Relaxed structures from a DFT study of SiF2 adsorbed on Mo(110) precovered with 14.3 Si per nm²

They can include metastable forms and reference structures, such as a clean host or a free molecule. Learned potentials proposed many of the starting structures, and made any amorphous part.

A slab (F2Mo64Si17), relaxed in rev-vdW-DF2 with the first 32 atoms held:
83
Lattice="10.9074 0 0 -3.6358 10.2836 0 0 0 25" pbc="T T F"
Mo 0 0 6
Mo 2.727 0 6
Mo 5.454 0 6
Mo 8.181 0 6
Mo -0.909 2.571 6
Mo 1.818 2.571 6
Mo 4.545 2.571 6
Mo 7.272 2.571 6
Mo -1.818 5.142 6
Mo 0.909 5.142 6
Mo 3.636 5.142 6
Mo 6.363 5.142 6
Mo -2.727 7.713 6
Mo 0 7.713 6
Mo 2.727 7.713 6
Mo 5.454 7.713 6
Mo 0.909 1.285 8.226
Mo 3.636 1.285 8.226
Mo 6.363 1.285 8.226
Mo 9.089 1.285 8.226
Mo 0 3.856 8.226
Mo 2.727 3.856 8.226
Mo 5.454 3.856 8.226
Mo 8.181 3.856 8.226
Mo -0.909 6.427 8.226
Mo 1.818 6.427 8.226
Mo 4.545 6.427 8.226
Mo 7.272 6.427 8.226
Mo -1.818 8.998 8.226
Mo 0.909 8.998 8.226
Mo 3.636 8.998 8.226
Mo 6.363 8.998 8.226
Mo -0.001 0.022 10.444
Mo 0.917 5.136 10.445
Mo 3.643 5.141 10.447
Mo 6.356 5.132 10.422
Mo -1.804 5.151 10.433
Mo -0.003 7.702 10.447
Mo 2.723 7.728 10.435
Mo 5.447 7.712 10.412
Mo 8.175 7.7 10.435
Mo 2.733 0.002 10.479
Mo 5.435 0.007 10.476
Mo 8.175 0.006 10.466
Mo 1.823 2.562 10.479
Mo 4.535 2.57 10.506
Mo 7.269 2.57 10.45
Mo 9.989 2.564 10.455
Mo 6.388 1.267 12.642
Mo 8.164 3.882 12.594
Mo 1.827 6.431 12.63
Mo 4.597 6.448 12.642
Mo 7.276 6.425 12.605
Mo -1.837 8.995 12.631
Mo 6.348 8.999 12.576
Mo 0.912 1.289 12.674
Mo -0.041 3.838 12.663
Mo 2.688 3.875 12.684
Mo 5.453 3.864 12.723
Mo -0.936 6.426 12.72
Mo 0.889 8.952 12.662
Mo 3.617 8.972 12.689
Mo 9.109 1.286 12.76
Mo 3.644 1.304 12.883
Si 3.91 4.988 14.641
Si 7.622 2.576 14.715
Si 1.083 5.137 14.709
Si 6.292 7.566 14.706
Si 7.067 10.092 14.738
Si 1.817 10.222 14.694
Si 2.283 0.068 14.819
Si 7.947 0.057 14.818
Si 5.237 2.478 14.83
Si -1.453 4.34 14.83
Si -0.254 2.225 14.937
Si 2.089 2.655 14.859
Si 1.524 7.72 14.92
Si -0.799 8.047 14.905
Si 8.424 6.446 14.985
Si 3.944 7.442 14.972
Si 3.69 2.639 16.622
F 3.657 1.319 17.542
F 3.836 3.802 17.72

A slab (F2Mo64Si17), relaxed in rev-vdW-DF2 with the first 32 atoms held:
83
Lattice="10.9074 0 0 -3.6358 10.2836 0 0 0 25" pbc="T T F"
Mo 0 0 6
Mo 2.727 0 6
Mo 5.454 0 6
Mo 8.181 0 6
Mo -0.909 2.571 6
Mo 1.818 2.571 6
Mo 4.545 2.571 6
Mo 7.272 2.571 6
Mo -1.818 5.142 6
Mo 0.909 5.142 6
Mo 3.636 5.142 6
Mo 6.363 5.142 6
Mo -2.727 7.713 6
Mo 0 7.713 6
Mo 2.727 7.713 6
Mo 5.454 7.713 6
Mo 0.909 1.285 8.226
Mo 3.636 1.285 8.226
Mo 6.363 1.285 8.226
Mo 9.089 1.285 8.226
Mo 0 3.856 8.226
Mo 2.727 3.856 8.226
Mo 5.454 3.856 8.226
Mo 8.181 3.856 8.226
Mo -0.909 6.427 8.226
Mo 1.818 6.427 8.226
Mo 4.545 6.427 8.226
Mo 7.272 6.427 8.226
Mo -1.818 8.998 8.226
Mo 0.909 8.998 8.226
Mo 3.636 8.998 8.226
Mo 6.363 8.998 8.226
Mo 10.895 0.024 10.437
Mo -1.794 5.146 10.446
Mo 6.361 5.134 10.429
Mo -0.003 7.7 10.45
Mo 2.73 7.717 10.436
Mo 5.447 7.708 10.406
Mo 8.182 7.7 10.441
Mo 2.722 0 10.464
Mo 5.437 0.003 10.455
Mo 8.165 0.01 10.453
Mo 1.827 2.565 10.47
Mo 4.548 2.57 10.485
Mo 7.272 2.568 10.46
Mo 9.997 2.571 10.464
Mo 0.916 5.136 10.459
Mo 3.65 5.135 10.452
Mo 8.159 3.88 12.61
Mo 1.847 6.431 12.641
Mo 7.293 6.439 12.606
Mo -1.832 9.005 12.646
Mo 0.883 8.961 12.64
Mo 3.622 8.965 12.644
Mo 6.361 9.002 12.568
Mo 0.909 1.276 12.682
Mo 6.359 1.271 12.668
Mo 0.016 3.835 12.69
Mo 2.724 3.869 12.679
Mo 5.425 3.897 12.74
Mo -0.926 6.417 12.736
Mo 4.611 6.48 12.68
Mo 3.628 1.292 12.761
Mo 9.092 1.282 12.782
Si 7.058 2.922 14.601
Si 7.783 0.068 14.688
Si 5.151 0.173 14.703
Si 3.723 5.206 14.692
Si 6.33 7.581 14.708
Si 7.228 10.027 14.708
Si -1.461 4.395 14.79
Si 1.157 5.127 14.766
Si 2.405 0.157 14.869
Si -0.501 2.142 14.867
Si 1.877 2.626 14.85
Si 4.399 2.813 14.856
Si 1.552 7.807 14.884
Si -0.753 8.101 14.896
Si 8.473 6.523 14.997
Si 3.983 7.684 14.985
Si 7.425 1.525 16.488
F 8.673 1.863 17.445
F 6.245 1.304 17.551

A slab (F2Mo64Si17), relaxed in rev-vdW-DF2 with the first 32 atoms held:
83
Lattice="10.9074 0 0 -3.6358 10.2836 0 0 0 25" pbc="T T F"
Mo 0 0 6
Mo 2.727 0 6
Mo 5.454 0 6
Mo 8.181 0 6
Mo -0.909 2.571 6
Mo 1.818 2.571 6
Mo 4.545 2.571 6
Mo 7.272 2.571 6
Mo -1.818 5.142 6
Mo 0.909 5.142 6
Mo 3.636 5.142 6
Mo 6.363 5.142 6
Mo -2.727 7.713 6
Mo 0 7.713 6
Mo 2.727 7.713 6
Mo 5.454 7.713 6
Mo 0.909 1.285 8.226
Mo 3.636 1.285 8.226
Mo 6.363 1.285 8.226
Mo 9.089 1.285 8.226
Mo 0 3.856 8.226
Mo 2.727 3.856 8.226
Mo 5.454 3.856 8.226
Mo 8.181 3.856 8.226
Mo -0.909 6.427 8.226
Mo 1.818 6.427 8.226
Mo 4.545 6.427 8.226
Mo 7.272 6.427 8.226
Mo -1.818 8.998 8.226
Mo 0.909 8.998 8.226
Mo 3.636 8.998 8.226
Mo 6.363 8.998 8.226
Mo 10.897 0.017 10.428
Mo 7.268 2.566 10.44
Mo -1.796 5.147 10.44
Mo 0.914 5.134 10.447
Mo 3.651 5.144 10.441
Mo 6.353 5.132 10.43
Mo -0.003 7.698 10.448
Mo 2.732 7.728 10.439
Mo 5.444 7.716 10.414
Mo 8.177 7.697 10.44
Mo 2.726 0.004 10.476
Mo 5.438 0.005 10.483
Mo 8.168 0.011 10.462
Mo -0.905 2.574 10.455
Mo 1.824 2.558 10.477
Mo 4.537 2.568 10.504
Mo 2.709 3.894 12.643
Mo 8.157 3.874 12.566
Mo 1.829 6.427 12.599
Mo 7.287 6.432 12.612
Mo -1.836 9.005 12.631
Mo 6.357 9.002 12.567
Mo 0.916 1.286 12.674
Mo 6.369 1.27 12.655
Mo 9.11 1.289 12.731
Mo -0.013 3.845 12.722
Mo 5.448 3.886 12.718
Mo -0.939 6.427 12.739
Mo 4.609 6.457 12.679
Mo 0.885 8.934 12.655
Mo 3.626 8.975 12.707
Mo 3.656 1.302 12.909
Si 7.356 2.661 14.638
Si 1.773 10.211 14.621
Si 1.216 5.083 14.733
Si 3.835 5.057 14.692
Si 6.299 7.571 14.705
Si 7.094 10.078 14.73
Si 7.956 0.187 14.784
Si 1.989 2.607 14.781
Si 9.314 4.277 14.833
Si 2.26 0.079 14.865
Si -0.378 2.193 14.902
Si 4.747 2.789 14.869
Si 1.513 7.636 14.879
Si -0.8 8.054 14.898
Si 8.431 6.449 15.011
Si 3.96 7.51 15.019
Si 5.191 1.216 16.592
F 3.937 0.883 17.541
F 6.386 1.375 17.646

A slab (F2Mo64Si17), relaxed in rev-vdW-DF2 with the first 32 atoms held:
83
Lattice="10.9074 0 0 -3.6358 10.2836 0 0 0 25" pbc="T T F"
Mo 0 0 6
Mo 2.727 0 6
Mo 5.454 0 6
Mo 8.181 0 6
Mo -0.909 2.571 6
Mo 1.818 2.571 6
Mo 4.545 2.571 6
Mo 7.272 2.571 6
Mo -1.818 5.142 6
Mo 0.909 5.142 6
Mo 3.636 5.142 6
Mo 6.363 5.142 6
Mo -2.727 7.713 6
Mo 0 7.713 6
Mo 2.727 7.713 6
Mo 5.454 7.713 6
Mo 0.909 1.285 8.226
Mo 3.636 1.285 8.226
Mo 6.363 1.285 8.226
Mo 9.089 1.285 8.226
Mo 0 3.856 8.226
Mo 2.727 3.856 8.226
Mo 5.454 3.856 8.226
Mo 8.181 3.856 8.226
Mo -0.909 6.427 8.226
Mo 1.818 6.427 8.226
Mo 4.545 6.427 8.226
Mo 7.272 6.427 8.226
Mo -1.818 8.998 8.226
Mo 0.909 8.998 8.226
Mo 3.636 8.998 8.226
Mo 6.363 8.998 8.226
Mo 8.167 0.008 10.449
Mo 10.893 0.023 10.441
Mo 7.272 2.565 10.445
Mo -1.791 5.147 10.444
Mo 6.356 5.136 10.427
Mo -0.004 7.697 10.448
Mo 2.727 7.712 10.425
Mo 5.447 7.714 10.407
Mo 8.182 7.697 10.444
Mo 2.716 -0.001 10.467
Mo 5.434 0.003 10.45
Mo -0.909 2.568 10.479
Mo 1.826 2.558 10.48
Mo 4.545 2.574 10.493
Mo 0.916 5.132 10.456
Mo 3.651 5.139 10.45
Mo 6.372 1.269 12.642
Mo 2.712 3.877 12.649
Mo 8.153 3.894 12.562
Mo 1.842 6.434 12.634
Mo 7.285 6.44 12.62
Mo 0.891 8.945 12.626
Mo -1.827 9.01 12.642
Mo 6.36 9.004 12.566
Mo 0.922 1.283 12.71
Mo 0.007 3.841 12.724
Mo -0.931 6.413 12.741
Mo 4.617 6.47 12.656
Mo 3.608 8.989 12.654
Mo 3.651 1.27 12.805
Mo 9.111 1.278 12.798
Mo 5.436 3.861 12.756
Si 7.395 2.668 14.563
Si 5.315 0.092 14.665
Si 3.748 5.222 14.663
Si 6.356 7.613 14.726
Si 7.136 10.072 14.736
Si 7.828 0.068 14.786
Si 1.806 2.683 14.85
Si 4.256 2.801 14.795
Si -1.546 4.416 14.768
Si 1.17 5.175 14.772
Si 2.315 0.164 14.877
Si -0.552 2.185 14.945
Si 1.589 7.832 14.885
Si -0.729 8.129 14.881
Si 8.487 6.561 15.037
Si 4.014 7.676 14.981
Si 5.969 2.753 16.435
F 6.072 4.206 17.128
F 6.059 1.736 17.669

A slab (F2Mo64Si17), relaxed in rev-vdW-DF2 with the first 32 atoms held:
83
Lattice="10.9074 0 0 -3.6358 10.2836 0 0 0 25" pbc="T T F"
Mo 0 0 6
Mo 2.727 0 6
Mo 5.454 0 6
Mo 8.181 0 6
Mo -0.909 2.571 6
Mo 1.818 2.571 6
Mo 4.545 2.571 6
Mo 7.272 2.571 6
Mo -1.818 5.142 6
Mo 0.909 5.142 6
Mo 3.636 5.142 6
Mo 6.363 5.142 6
Mo -2.727 7.713 6
Mo 0 7.713 6
Mo 2.727 7.713 6
Mo 5.454 7.713 6
Mo 0.909 1.285 8.226
Mo 3.636 1.285 8.226
Mo 6.363 1.285 8.226
Mo 9.089 1.285 8.226
Mo 0 3.856 8.226
Mo 2.727 3.856 8.226
Mo 5.454 3.856 8.226
Mo 8.181 3.856 8.226
Mo -0.909 6.427 8.226
Mo 1.818 6.427 8.226
Mo 4.545 6.427 8.226
Mo 7.272 6.427 8.226
Mo -1.818 8.998 8.226
Mo 0.909 8.998 8.226
Mo 3.636 8.998 8.226
Mo 6.363 8.998 8.226
Mo 8.175 0.014 10.449
Mo 10.898 0.016 10.439
Mo 7.266 2.57 10.445
Mo -1.799 5.145 10.435
Mo 6.359 5.131 10.423
Mo -0.004 7.696 10.446
Mo 2.725 7.725 10.434
Mo 5.446 7.714 10.411
Mo 8.175 7.702 10.442
Mo 5.431 0.005 10.465
Mo 1.82 2.561 10.471
Mo 4.536 2.573 10.503
Mo 9.992 2.57 10.466
Mo 0.917 5.131 10.452
Mo 3.649 5.142 10.454
Mo -0.907 10.281 10.478
Mo 6.386 1.258 12.624
Mo 8.151 3.884 12.584
Mo 1.83 6.448 12.636
Mo 7.283 6.425 12.61
Mo -1.834 9.004 12.643
Mo 6.353 8.999 12.583
Mo 0.917 1.283 12.676
Mo -0.018 3.835 12.712
Mo 2.703 3.884 12.674
Mo -0.934 6.424 12.716
Mo 4.608 6.473 12.655
Mo 0.889 8.944 12.666
Mo 3.62 8.993 12.654
Mo 3.641 1.278 12.837
Mo 9.113 1.285 12.764
Mo 5.443 3.848 12.761
Si 3.817 5.12 14.587
Si 7.467 2.624 14.664
Si 1.023 5.181 14.721
Si 6.342 7.58 14.728
Si 7.099 10.091 14.742
Si 1.762 10.224 14.718
Si 7.905 0.104 14.812
Si 5.025 2.327 14.8
Si 1.996 2.648 14.783
Si 9.351 4.304 14.845
Si 2.29 0.129 14.885
Si -0.358 2.205 14.913
Si 1.518 7.708 14.948
Si 3.972 7.676 14.922
Si -0.79 8.078 14.885
Si 8.451 6.464 14.996
Si 4.385 3.865 16.481
F 5.712 4.467 17.168
F 3.412 3.588 17.722
